Relaxed structures: Si0.6875Ge0.3125/Si0.5625Ge0.4375 on Si(110)

Each layer is strained to the substrate's lattice, and an alloy is one quasirandom cell.

A superlattice of the two layers (Ge48Si80), relaxed in r2SCAN:
128
Lattice="7.682 0 0 0 10.864 0 0 0 31.3504" pbc="T T T"
Si 0 0.01 0.953
Si 5.744 4.044 0.978
Si 1.936 4.061 0.952
Si 3.843 5.398 0.965
Ge 7.68 5.423 1.014
Si 1.909 9.521 0.99
Si 5.772 9.517 0.984
Si 3.84 10.849 1.006
Si 3.86 1.315 2.939
Si 7.662 1.339 2.883
Ge 1.923 2.704 2.913
Si 5.758 2.681 2.888
Si 0.004 6.819 2.948
Ge 3.837 6.808 2.878
Si 1.897 8.18 2.917
Si 5.785 8.173 2.918
Ge 5.802 4.06 4.837
Si 1.884 4.083 4.862
Ge 3.821 5.432 4.866
Si 0.021 5.482 4.873
Si 1.936 9.479 4.872
Si 5.745 9.471 4.873
Si 3.845 10.823 4.854
Ge 7.678 10.86 4.864
Ge 3.836 1.295 6.827
Ge 1.894 2.734 6.825
Si 0.001 6.81 6.815
Si 1.899 8.178 6.836
Si 5.784 8.172 6.831
Si 0.004 1.319 6.853
Ge 5.786 2.71 6.853
Ge 3.842 6.805 6.858
Si 1.936 4.083 8.783
Si 5.746 4.063 8.808
Si 3.844 5.408 8.781
Ge 7.679 5.457 8.794
Si 1.907 9.502 8.785
Si 5.777 9.497 8.778
Si 3.841 10.824 8.804
Si 0.001 10.858 8.781
Si 3.861 1.313 10.726
Si 7.662 1.339 10.701
Ge 1.922 2.705 10.727
Si 5.76 2.684 10.704
Ge 3.838 6.812 10.694
Si 1.897 8.178 10.722
Si 5.787 8.173 10.723
Si 0.004 6.821 10.757
Ge 7.679 0 12.682
Si 1.882 4.08 12.676
Ge 5.804 4.06 12.655
Ge 3.818 5.428 12.675
Si 0.024 5.476 12.678
Si 1.933 9.483 12.672
Si 5.749 9.477 12.673
Si 3.844 10.83 12.652
Ge 3.835 1.329 14.608
Ge 1.882 2.745 14.646
Si 0.004 6.78 14.639
Si 1.887 8.179 14.634
Si 5.795 8.151 14.609
Si 0.007 1.316 14.675
Ge 5.799 2.713 14.671
Ge 3.837 6.822 14.65
Si 0.021 0.021 16.623
Si 1.883 4.088 16.614
Si 5.8 4.059 16.632
Ge 3.848 5.403 16.612
Si 7.674 5.453 16.597
Si 1.881 9.499 16.578
Ge 5.806 9.467 16.602
Ge 3.821 10.849 16.624
Si 3.858 1.386 18.548
Ge 1.871 8.16 18.545
Si 7.667 1.332 18.574
Ge 1.903 2.735 18.579
Si 5.781 2.705 18.55
Si 7.665 6.738 18.565
Ge 3.857 6.8 18.58
Si 5.807 8.13 18.576
Ge 3.851 0.045 20.51
Ge 5.799 4.032 20.545
Si 0.02 5.439 20.517
Ge 5.802 9.492 20.536
Si 7.674 0.069 20.553
Si 1.884 4.061 20.567
Ge 3.819 5.416 20.557
Ge 1.882 9.524 20.557
Si 0.001 1.358 22.521
Ge 3.838 1.411 22.516
Si 5.804 2.728 22.541
Si 1.875 2.752 22.515
Ge 0.002 6.767 22.509
Ge 3.837 6.826 22.52
Si 1.902 8.188 22.533
Si 5.778 8.163 22.508
Si 0.02 0.037 24.47
Ge 3.821 0.011 24.5
Si 5.798 4.039 24.479
Si 1.883 4.066 24.459
Ge 3.847 5.393 24.471
Si 7.674 5.42 24.489
Si 1.883 9.517 24.458
Ge 5.802 9.486 24.484
Si 7.667 1.332 26.433
Si 3.857 1.388 26.436
Ge 1.904 2.734 26.442
Si 5.779 2.701 26.41
Si 7.665 6.735 26.431
Ge 3.856 6.796 26.441
Si 5.806 8.129 26.448
Ge 1.871 8.162 26.416
Ge 3.851 0.039 28.387
Si 7.672 0.064 28.411
Ge 5.797 4.031 28.403
Si 1.885 4.063 28.429
Si 0.017 5.445 28.387
Ge 3.821 5.419 28.423
Ge 1.885 9.52 28.433
Ge 5.798 9.486 28.413
Ge 3.839 1.377 30.411
Si 7.681 1.36 30.375
Si 1.887 2.74 30.37
Si 5.792 2.724 30.399
Ge 3.842 6.809 30.405
Ge 7.681 6.8 30.358
Si 1.916 8.188 30.411
Si 5.766 8.184 30.406
